Relaxed structures: Fd-3m Lu2Ti2O7(100) on C2/c BiVO4(010)

1 cell of Lu2Ti2O7(100) on 2 of BiVO4(010), with [01-1] along [100]; the film is strained by +3.0% and +2.9% in the plane and −1.7% along its normal. The learned potential PET-MAD placed the film on the substrate, for up to three pairs of terminations. DFT then relaxed up to 6 Å on each side of the interface, with the rest of the substrate held and the rest of the film rigid, and the same atoms of each slab alone.

The interface (16 Bi, 16 Lu, 120 O, 16 Ti and 16 V atoms), relaxed in r2SCAN+rVV10:
184
Lattice="-5.1087 5.1177 0 -5.112 -5.1177 0 0 0 57.6" pbc="T T F"
O -4.989 -1.79 6.684
O -7.814 1.825 6.655
O -2.704 1.825 6.655
O -4.987 3.327 6.684
V -3.837 -2.558 7.611
Bi -6.379 -0.02 7.642
Bi -1.269 -0.02 7.642
V -3.836 2.559 7.611
O -4.661 -3.889 8.497
O -8.112 -1.245 8.508
O -3.001 -1.245 8.508
O -4.659 1.229 8.497
O -5.63 -1.258 9.454
O -7.146 1.259 9.453
O -2.035 1.259 9.453
O -5.629 3.86 9.454
V -6.392 -2.56 10.353
Bi -8.941 0.001 10.357
Bi -3.83 0.001 10.357
V -6.391 2.558 10.353
O -5.154 -3.247 11.293
O -7.625 -1.872 11.298
O -2.515 -1.872 11.298
O -5.153 1.871 11.293
O -5.111 -0.724 12.385
O -7.665 0.723 12.385
O -2.555 0.723 12.385
O -5.109 4.394 12.385
Bi -3.834 -2.559 13.306
V -6.388 0 13.301
V -1.278 0 13.301
Bi -3.832 2.559 13.306
O -5.676 -3.847 14.223
O -7.101 -1.271 14.223
O -1.991 -1.271 14.223
O -5.675 1.271 14.223
O -4.546 -1.271 15.29
O -8.23 1.271 15.29
O -3.12 1.271 15.29
O -4.544 3.847 15.29
Bi -6.389 -2.559 16.207
V -8.943 0 16.212
V -3.833 0 16.212
Bi -6.387 2.559 16.207
O -5.112 -4.394 17.128
O -7.666 -0.724 17.128
O -2.556 -0.723 17.128
O -5.11 0.723 17.128
O -5.111 -1.835 18.167
O -7.665 1.835 18.167
O -2.555 1.835 18.167
O -5.109 3.282 18.167
V -3.834 -2.559 19.083
Bi -6.388 0 19.088
Bi -1.278 0 19.088
V -3.832 2.559 19.083
O -4.547 -3.829 20.005
O -8.231 -1.288 20.005
O -3.12 -1.288 20.005
O -4.545 1.288 20.005
O -5.676 -1.288 21.073
O -7.1 1.288 21.073
O -1.99 1.288 21.073
O -5.674 3.829 21.073
V -6.389 -2.559 21.994
Bi -8.943 0 21.989
Bi -3.833 0 21.989
V -6.387 2.559 21.994
O -5.112 -3.282 22.91
O -7.666 -1.835 22.91
O -2.555 -1.835 22.91
O -5.11 1.835 22.91
O -5.148 -0.727 23.944
O -7.675 0.702 23.987
O -2.569 0.728 23.958
O -5.16 4.419 23.977
Bi -3.82 -2.627 24.924
V -6.378 -0.017 24.878
V -1.31 0.024 24.897
Bi -3.846 2.567 24.88
O -5.719 -3.784 25.786
O -7.06 -1.324 25.83
O -2.081 -1.217 25.821
O -5.619 1.232 25.756
O -8.331 1.174 26.778
O -3.046 1.365 26.849
O -4.697 3.841 26.805
O -4.552 -1.265 26.993
Bi -6.392 -2.42 27.676
Bi -6.282 2.625 27.744
V -8.984 -0.029 27.802
V -3.619 -0.006 27.78
O -7.663 -0.775 28.572
O -2.289 -0.68 28.645
O -4.96 -4.372 28.856
O -4.558 0.709 28.935
O -5.177 3.157 29.437
Lu -1.02 -0.353 30.635
Ti -4.17 2.037 30.653
O -2.35 1.786 31.058
O -4.984 0.774 31.562
O -7.729 0.401 31.655
O -2.446 -1.41 31.762
O -4.724 3.386 31.776
O -5.31 -4.258 32.209
Lu -6.655 1.946 32.668
Ti -6.598 -3.041 32.831
Ti -8.86 -0.28 32.803
Lu -3.883 -0.49 33.031
O -7.74 -1.643 33.69
O -5.174 -2.115 33.76
O -2.384 0.909 33.889
O -5.295 0.945 34.134
O -8.176 0.985 34.087
O -5.196 4.042 34.174
O -2.783 -1.571 34.656
Lu -4.076 2.35 35.216
Ti -4.056 -2.84 35.287
Ti -1.379 -0.367 35.273
Lu -6.633 -0.143 35.383
O -5.331 -4.123 36.083
O -7.88 -1.565 36.499
O -4.889 -1.554 36.488
O -2.76 0.562 36.508
O -7.893 1.432 36.506
O -5.759 3.538 36.487
O -5.323 0.992 36.914
Lu -6.605 -2.845 37.719
Lu -9.162 -0.287 37.718
Ti -4.049 -0.288 37.72
Ti -6.603 2.27 37.718
O -2.769 -1.566 38.523
O -5.326 -4.123 38.939
O -5.34 -1.126 38.93
O -7.446 1.004 38.948
O -3.201 0.979 38.95
O -5.312 3.12 38.929
O -7.884 -1.565 39.355
Lu -4.049 -2.844 40.161
Ti -6.609 -0.287 40.161
Lu -1.491 -0.288 40.16
Ti -4.049 2.271 40.16
O -5.329 0.995 40.966
O -5.761 -1.58 41.37
O -2.77 -1.565 41.382
O -7.87 0.562 41.391
O -2.783 1.432 41.389
O -4.888 3.563 41.371
O -5.325 -4.125 41.797
Ti -6.605 -2.847 42.601
Ti -9.159 -0.288 42.603
Lu -4.052 -0.287 42.601
Lu -6.604 2.273 42.602
O -7.88 -1.566 43.406
O -5.314 -1.997 43.812
O -8.312 0.979 43.833
O -5.324 0.995 43.822
O -2.336 1.004 43.831
O -5.338 3.992 43.813
O -2.774 -1.565 44.237
Ti -4.104 -2.703 45.038
Lu -3.946 2.286 44.957
Lu -6.571 -0.308 45.098
Ti -1.468 -0.234 45.055
O -5.313 -4.143 45.625
O -4.784 -1.357 46.077
O -8.002 -1.483 46.295
O -2.796 0.772 46.297
O -8.061 1.463 46.512
O -5.493 1.184 46.568
O -5.917 3.77 46.616
Lu -9.424 -0.069 47.404
Ti -4.15 0.059 47.42
Ti -6.87 2.364 47.533
Lu -7.203 -2.823 47.886
O -2.982 -1.431 48.131
O -5.641 -1 48.374
O -5.356 -3.765 48.657
O -3.713 1.183 48.709
O -8.177 -1.081 49.051
O -7.112 1.563 49.258
Lu -4.312 -2.25 49.573
Ti -6.689 -0.275 49.678
O -5.697 -1.16 50.873

The strained slab of Fd-3m Lu2Ti2O7(100) alone (16 Lu, 56 O and 16 Ti atoms), relaxed in r2SCAN+rVV10:
88
Lattice="-5.1087 5.1177 0 -5.112 -5.1177 0 0 0 34.56" pbc="T T F"
O -5.02 3.116 6.616
Ti -4.112 2.128 7.801
Lu -0.939 -0.612 7.896
O -2.275 1.781 8.218
O -4.917 0.659 8.469
O -7.749 0.1 8.752
O -2.442 -1.598 8.857
O -4.809 3.205 9.096
O -5.274 -4.387 9.329
Lu -6.627 1.671 9.619
Ti -6.571 -3.129 9.922
Ti -8.856 -0.392 10.04
Lu -3.877 -0.56 10.083
O -5.139 -2.187 10.819
O -7.728 -1.744 10.89
O -2.373 0.805 10.953
O -8.128 0.949 11.169
O -5.288 0.854 11.185
O -5.153 4.067 11.376
O -2.84 -1.568 11.821
Lu -4.11 2.305 12.339
Ti -4.068 -2.832 12.39
Ti -1.407 -0.365 12.405
Lu -6.649 -0.17 12.516
O -5.376 -4.142 13.202
O -7.926 -1.583 13.617
O -4.934 -1.573 13.607
O -2.805 0.543 13.627
O -7.939 1.413 13.625
O -5.804 3.519 13.606
O -5.368 0.974 14.033
Lu -6.651 -2.863 14.838
Lu -9.207 -0.305 14.837
Ti -4.094 -0.306 14.839
Ti -6.649 2.252 14.837
O -2.815 -1.585 15.642
O -5.385 -1.145 16.049
O -5.357 3.102 16.048
O -5.371 -4.142 16.058
O -7.491 0.986 16.067
O -3.246 0.96 16.069
O -7.929 -1.584 16.473
Lu -4.095 -2.863 17.28
Ti -6.654 -0.305 17.28
Lu -1.536 -0.307 17.279
Ti -4.094 2.252 17.278
O -5.374 0.976 18.085
O -5.806 -1.599 18.489
O -2.815 -1.583 18.5
O -7.915 0.543 18.509
O -2.828 1.413 18.508
O -4.933 3.545 18.49
O -5.37 -4.144 18.915
Ti -6.65 -2.866 19.72
Ti -9.204 -0.306 19.722
Lu -4.097 -0.305 19.72
Lu -6.649 2.254 19.721
O -7.925 -1.585 20.525
O -5.359 -2.016 20.931
O -5.37 0.976 20.941
O -5.383 3.973 20.932
O -8.357 0.96 20.952
O -2.381 0.986 20.95
O -2.819 -1.584 21.356
Lu -3.991 2.268 22.076
Ti -4.149 -2.722 22.157
Lu -6.617 -0.327 22.217
Ti -1.513 -0.253 22.174
O -5.358 -4.162 22.744
O -4.829 -1.375 23.196
O -8.047 -1.502 23.414
O -2.841 0.753 23.416
O -8.106 1.445 23.631
O -5.538 1.165 23.687
O -5.962 3.751 23.735
Lu -9.469 -0.087 24.522
Ti -4.195 0.041 24.539
Ti -6.915 2.345 24.652
Lu -7.248 -2.841 25.005
O -3.027 -1.45 25.25
O -5.687 -1.019 25.493
O -5.402 -3.784 25.776
O -3.758 1.165 25.828
O -8.222 -1.1 26.17
O -7.158 1.544 26.377
Lu -4.357 -2.269 26.692
Ti -6.734 -0.294 26.797
O -5.742 -1.179 27.991

The interface (16 Bi, 16 Lu, 120 O, 16 Ti and 16 V atoms), relaxed in r2SCAN+rVV10:
184
Lattice="-5.1087 5.1177 0 -5.112 -5.1177 0 0 0 57.6" pbc="T T F"
O -4.989 -1.79 6.681
O -7.814 1.825 6.652
O -2.704 1.825 6.652
O -4.987 3.327 6.681
V -3.837 -2.558 7.607
Bi -6.379 -0.02 7.638
Bi -1.269 -0.02 7.638
V -3.836 2.559 7.607
O -4.661 -3.889 8.493
O -8.112 -1.245 8.504
O -3.001 -1.245 8.504
O -4.659 1.229 8.493
O -7.146 1.259 9.45
O -2.035 1.259 9.45
O -5.63 -1.258 9.45
O -5.629 3.86 9.45
V -6.392 -2.56 10.349
V -6.391 2.558 10.349
Bi -8.941 0.001 10.353
Bi -3.83 0.001 10.353
O -5.154 -3.247 11.289
O -7.625 -1.872 11.294
O -2.515 -1.872 11.294
O -5.153 1.871 11.289
O -5.111 -0.724 12.381
O -7.665 0.723 12.381
O -2.555 0.723 12.381
O -5.109 4.394 12.381
Bi -3.834 -2.559 13.302
V -6.388 0 13.297
V -1.278 0 13.297
Bi -3.832 2.559 13.302
O -5.676 -3.847 14.219
O -7.101 -1.271 14.219
O -1.991 -1.271 14.219
O -5.675 1.271 14.219
O -4.546 -1.271 15.287
O -8.23 1.271 15.287
O -3.12 1.271 15.287
O -4.544 3.847 15.287
Bi -6.389 -2.559 16.204
V -8.943 0 16.209
V -3.833 0 16.209
Bi -6.387 2.559 16.204
O -5.112 -4.394 17.125
O -7.666 -0.724 17.125
O -2.556 -0.723 17.125
O -5.11 0.723 17.125
O -5.111 -1.835 18.163
O -7.665 1.835 18.163
O -2.555 1.835 18.163
O -5.109 3.282 18.163
V -3.834 -2.559 19.079
Bi -6.388 0 19.084
Bi -1.278 0 19.084
V -3.832 2.559 19.079
O -4.547 -3.829 20.001
O -8.231 -1.288 20.001
O -3.12 -1.288 20.001
O -4.545 1.288 20.001
O -5.676 -1.288 21.069
O -7.1 1.288 21.069
O -1.99 1.288 21.069
O -5.674 3.829 21.069
V -6.389 -2.559 21.991
Bi -8.943 0 21.986
Bi -3.833 0 21.986
V -6.387 2.559 21.991
O -5.112 -3.282 22.907
O -7.666 -1.835 22.907
O -2.555 -1.835 22.907
O -5.11 1.835 22.907
O -5.136 -0.717 23.934
O -5.157 4.398 23.921
O -7.694 0.711 23.976
O -2.586 0.738 23.977
Bi -3.816 -2.584 24.846
V -6.386 -0.007 24.872
V -1.277 0.004 24.858
Bi -3.806 2.528 24.905
O -5.639 -3.852 25.738
O -7.066 -1.288 25.812
O -1.981 -1.266 25.8
O -5.662 1.26 25.768
O -3.172 1.293 26.828
O -8.131 1.376 26.834
O -4.624 -1.27 26.919
O -4.445 4.049 26.917
Bi -6.259 -2.548 27.758
V -3.821 0.03 27.796
Bi -6.494 2.633 27.756
V -8.738 0.05 27.851
O -2.516 -0.678 28.594
O -7.5 -0.89 28.692
O -4.782 -4.417 28.916
O -4.913 0.778 28.892
O -7.532 1.64 29.435
O -5.244 -1.937 29.689
Ti -3.98 -3.059 30.41
Lu -6.284 -0.083 30.408
O -3.537 -1.43 31.461
O -4.96 -4.086 31.637
O -7.265 -1.463 31.841
O -7.539 1.31 31.804
O -5.06 0.701 32.279
Lu -8.692 -0.284 32.848
Ti -3.754 -0.562 32.942
Lu -6.3 -2.964 32.957
Ti -6.361 1.878 33.056
O -2.359 -1.807 33.877
O -2.723 0.83 33.853
O -4.869 2.963 33.92
O -4.984 -1.485 34.018
O -4.95 -4.339 34.227
O -7.144 0.702 34.2
O -7.457 -1.838 34.726
Ti -3.629 2.088 35.241
Lu -1.07 -0.578 35.271
Lu -3.701 -3.083 35.352
Ti -6.179 -0.554 35.448
O -4.922 0.707 36.127
O -5.353 -1.867 36.531
O -2.362 -1.852 36.542
O -2.376 1.144 36.55
O -4.48 3.276 36.532
O -7.463 0.274 36.552
O -4.918 -4.413 36.958
Ti -6.198 -3.135 37.762
Ti -8.752 -0.575 37.764
Lu -3.644 -0.574 37.762
Lu -6.196 1.986 37.763
O -7.472 -1.853 38.567
O -4.906 -2.285 38.973
O -7.904 0.692 38.994
O -4.917 0.707 38.983
O -1.928 0.717 38.992
O -4.931 3.704 38.974
O -2.366 -1.852 39.398
Ti -3.643 -3.134 40.203
Lu -6.194 -0.576 40.204
Ti -1.091 -0.574 40.205
Lu -3.64 1.986 40.205
O -4.923 -4.41 41.01
O -7.473 -1.852 41.425
O -4.482 -1.842 41.415
O -2.352 0.274 41.434
O -7.486 1.144 41.433
O -5.352 3.25 41.413
O -4.916 0.705 41.84
Lu -6.198 -3.132 42.646
Lu -8.755 -0.574 42.645
Ti -3.642 -0.575 42.647
Ti -6.196 1.983 42.645
O -2.362 -1.853 43.45
O -4.919 -4.41 43.866
O -4.933 -1.414 43.857
O -7.039 0.717 43.875
O -2.794 0.692 43.877
O -4.905 2.833 43.856
O -7.477 -1.852 44.281
Ti -3.607 2.013 44.941
Lu -1.097 -0.588 45.031
Lu -3.644 -3.146 45.17
Ti -6.126 -0.499 45.203
O -4.901 0.724 45.712
O -2.332 -1.816 46.222
O -2.409 1.108 46.275
O -4.52 3.218 46.266
O -4.877 -4.372 46.637
O -5.259 -1.763 46.561
O -7.387 0.367 46.562
Ti -6.365 -3.235 47.444
Ti -8.853 -0.748 47.44
Lu -3.549 -0.508 47.548
Lu -6.137 2.093 47.554
O -7.542 -1.919 48.272
O -4.734 0.896 48.623
O -1.632 0.685 48.689
O -4.948 3.983 48.676
O -2.477 -1.954 48.879
Ti -1.431 -0.91 50.049
Lu -3.667 1.969 50.002
O -2.576 0.244 50.893
O -5.382 3.064 50.896

The strained slab of Fd-3m Lu2Ti2O7(100) alone (16 Lu, 56 O and 16 Ti atoms), relaxed in r2SCAN+rVV10:
88
Lattice="-5.1087 5.1177 0 -5.112 -5.1177 0 0 0 34.56" pbc="T T F"
O -8.018 1.138 6.587
O -5.192 -1.705 6.964
Ti -3.905 -2.849 7.575
Lu -6.45 -0.1 7.609
O -3.17 -1.197 8.524
O -4.99 -3.895 8.743
O -7.423 -1.377 8.941
O -7.537 1.49 8.951
O -5.119 0.678 9.311
Lu -8.807 -0.102 9.899
Ti -3.692 -0.52 10.017
Lu -6.371 -2.877 10.051
Ti -6.317 1.904 10.197
O -2.818 0.93 10.91
O -2.379 -1.756 11.04
O -4.887 3.025 11.035
O -4.997 -1.453 11.071
O -5.025 -4.277 11.337
O -7.17 0.718 11.297
O -7.434 -1.848 11.885
Lu -3.742 -2.983 12.423
Lu -0.959 -0.653 12.415
Ti -3.582 2.053 12.382
Ti -6.2 -0.53 12.546
O -4.918 0.719 13.24
O -5.35 -1.856 13.644
O -4.477 3.288 13.645
O -2.359 -1.84 13.655
O -7.459 0.286 13.665
O -2.372 1.156 13.663
O -4.914 -4.401 14.071
Ti -6.194 -3.123 14.875
Ti -8.748 -0.563 14.877
Lu -3.641 -0.562 14.875
Lu -6.193 1.998 14.876
O -7.469 -1.841 15.68
O -4.903 -2.273 16.086
O -7.901 0.704 16.107
O -4.914 0.719 16.096
O -1.925 0.729 16.105
O -4.928 3.716 16.087
O -2.363 -1.84 16.511
Ti -3.64 -3.122 17.316
Lu -6.19 -0.564 17.317
Ti -1.087 -0.562 17.318
Lu -3.637 1.998 17.318
O -4.92 -4.399 18.123
O -7.47 -1.84 18.538
O -4.479 -1.83 18.528
O -2.349 0.286 18.547
O -7.483 1.156 18.546
O -5.348 3.262 18.527
O -4.912 0.717 18.953
Lu -6.195 -3.12 19.759
Lu -8.751 -0.562 19.758
Ti -3.638 -0.563 19.76
Ti -6.193 1.995 19.758
O -2.359 -1.841 20.563
O -4.915 -4.399 20.979
O -4.929 -1.402 20.97
O -7.035 0.729 20.988
O -2.791 0.704 20.99
O -4.901 2.845 20.969
O -7.473 -1.84 21.394
Lu -1.094 -0.576 22.145
Ti -3.604 2.025 22.054
Lu -3.641 -3.134 22.283
Ti -6.122 -0.488 22.316
O -4.897 0.736 22.825
O -2.329 -1.804 23.335
O -2.405 1.12 23.388
O -4.516 3.23 23.379
O -5.256 -1.751 23.674
O -7.384 0.379 23.675
O -4.873 -4.361 23.75
Ti -6.361 -3.223 24.556
Ti -8.85 -0.737 24.553
Lu -3.546 -0.496 24.661
Lu -6.134 2.105 24.667
O -7.538 -1.907 25.385
O -4.731 0.908 25.736
O -1.628 0.697 25.802
O -4.945 3.995 25.789
O -2.473 -1.942 25.992
Lu -3.663 1.981 27.115
Ti -1.428 -0.898 27.162
O -2.573 0.256 28.006
O -5.379 3.076 28.009

The interface (16 Bi, 16 Lu, 120 O, 16 Ti and 16 V atoms), relaxed in r2SCAN+rVV10:
184
Lattice="-5.1087 5.1177 0 -5.112 -5.1177 0 0 0 57.6" pbc="T T F"
O -4.595 -1.139 6.666
O -8.204 1.145 6.662
O -3.094 1.145 6.662
O -4.593 3.979 6.666
Bi -6.381 -2.555 7.637
V -8.945 0.001 7.604
V -3.835 0.001 7.604
Bi -6.38 2.562 7.637
O -5.147 -4.286 8.51
O -7.616 -0.827 8.49
O -2.506 -0.827 8.49
O -5.145 0.831 8.51
O -5.132 -1.796 9.442
O -7.636 1.801 9.449
O -2.525 1.801 9.449
O -5.131 3.321 9.442
V -3.833 -2.56 10.345
Bi -6.386 -0.001 10.347
Bi -1.275 -0.001 10.347
V -3.831 2.557 10.345
O -4.519 -3.791 11.29
O -8.263 -1.323 11.285
O -3.153 -1.323 11.285
O -4.517 1.327 11.29
O -5.676 -1.288 12.393
O -7.1 1.288 12.393
O -1.99 1.288 12.393
O -5.674 3.829 12.393
V -6.389 -2.559 13.314
Bi -8.943 0 13.309
Bi -3.833 0 13.309
V -6.387 2.559 13.314
O -5.112 -3.282 14.23
O -7.666 -1.835 14.23
O -2.555 -1.835 14.23
O -5.11 1.835 14.23
O -5.111 -0.724 15.269
O -7.665 0.723 15.269
O -2.555 0.723 15.269
O -5.109 4.394 15.269
Bi -3.834 -2.559 16.19
V -6.388 0 16.185
V -1.278 0 16.185
Bi -3.832 2.559 16.19
O -5.676 -3.847 17.107
O -7.101 -1.271 17.107
O -1.991 -1.271 17.107
O -5.675 1.271 17.107
O -4.546 -1.271 18.175
O -8.23 1.271 18.175
O -3.12 1.271 18.175
O -4.544 3.847 18.175
Bi -6.389 -2.559 19.091
V -8.943 0 19.096
V -3.833 0 19.096
Bi -6.387 2.559 19.091
O -5.112 -4.394 20.012
O -7.666 -0.724 20.012
O -2.556 -0.723 20.012
O -5.11 0.723 20.012
O -5.111 -1.835 21.051
O -7.665 1.835 21.051
O -2.555 1.835 21.051
O -5.109 3.282 21.051
V -3.834 -2.559 21.967
Bi -6.388 0 21.972
Bi -1.278 0 21.972
V -3.832 2.559 21.967
O -4.547 -3.829 22.889
O -8.231 -1.288 22.889
O -3.12 -1.288 22.889
O -4.545 1.288 22.889
O -7.1 1.333 23.921
O -1.984 1.307 23.939
O -5.682 -1.254 23.98
O -5.651 3.868 23.976
Bi -3.857 -0.017 24.845
V -6.394 -2.561 24.876
Bi -8.972 -0.026 24.907
V -6.38 2.56 24.856
O -5.117 1.804 25.735
O -5.122 -3.287 25.772
O -7.678 -1.877 25.813
O -2.544 -1.85 25.797
O -5.017 -0.813 26.824
O -5.091 4.456 26.819
O -7.46 0.617 26.902
O -2.551 0.792 26.909
Bi -3.758 -2.449 27.749
Bi -3.827 2.433 27.747
V -6.343 -0.203 27.841
V -1.247 -0.006 27.786
O -1.948 -1.308 28.591
O -7.281 -1.44 28.684
O -5.611 -4.025 28.877
O -5.696 0.952 28.904
O -4.753 -1.405 29.426
O -3.214 1.415 29.682
Lu -6.474 -2.657 30.399
Ti -4.337 0.152 30.401
O -2.712 -0.29 31.457
O -5.365 1.129 31.63
O -7.852 -1.677 31.831
O -5.088 -1.403 31.793
O -5.686 -3.888 32.266
Lu -6.682 -0.246 32.845
Ti -1.832 -0.073 32.932
Lu -4.232 2.465 32.947
Ti -4.51 -2.574 33.043
O -3.083 -1.478 33.868
O -8.557 1.02 33.894
O -5.576 3.981 33.852
O -2.752 1.156 34.016
O -5.686 -1.8 34.188
O -5.608 1.118 34.221
O -8.22 -1.484 34.713
Ti -9.372 -0.157 35.225
Lu -6.86 2.459 35.262
Ti -6.943 -2.768 35.437
Lu -4.377 -0.145 35.357
O -5.681 -4.027 36.12
O -6.111 -1.453 36.524
O -3.12 -1.468 36.536
O -8.244 0.653 36.543
O -3.11 1.523 36.545
O -5.238 3.639 36.526
O -5.674 1.092 36.951
Lu -4.403 -2.746 37.755
Ti -6.955 -0.185 37.755
Lu -1.845 -0.188 37.757
Ti -4.398 2.373 37.757
O -8.23 -1.467 38.56
O -5.676 -4.027 38.977
O -5.664 -1.035 38.966
O -7.796 1.081 38.985
O -3.552 1.106 38.987
O -5.689 3.211 38.967
O -3.124 -1.468 39.392
Lu -6.952 -2.745 40.197
Lu -9.509 -0.188 40.198
Ti -4.4 -0.186 40.197
Ti -6.958 2.372 40.199
O -5.679 1.09 41.003
O -8.231 -1.468 41.419
O -5.24 -1.478 41.408
O -3.134 0.653 41.426
O -8.22 1.523 41.428
O -6.109 3.665 41.407
O -5.675 -4.025 41.834
Ti -4.4 -2.745 42.64
Lu -6.955 -0.188 42.639
Ti -1.844 -0.185 42.638
Lu -4.401 2.372 42.638
O -3.12 -1.467 43.443
O -5.691 -1.907 43.85
O -5.662 4.082 43.849
O -8.662 1.106 43.87
O -5.675 1.09 43.859
O -2.686 1.081 43.868
O -8.234 -1.468 44.275
Ti -9.476 -0.216 44.934
Lu -6.965 2.385 45.025
Ti -6.884 -2.821 45.197
Lu -4.401 -0.174 45.163
O -5.66 -4.045 45.705
O -3.09 -1.504 46.215
O -8.277 0.69 46.268
O -5.277 3.697 46.259
O -6.017 -1.557 46.555
O -5.633 1.052 46.631
O -3.034 1.431 46.556
Ti -7.122 -0.085 47.437
Ti -4.5 2.546 47.433
Lu -4.308 -2.812 47.541
Lu -1.786 -0.295 47.547
O -8.299 -1.401 48.266
O -5.494 -4.216 48.616
O -7.5 1.112 48.682
O -5.707 2.933 48.669
O -3.234 -1.366 48.872
Lu -9.536 -0.171 49.995
Ti -7.298 2.708 50.042
O -8.444 1.553 50.887
O -6.14 3.851 50.889
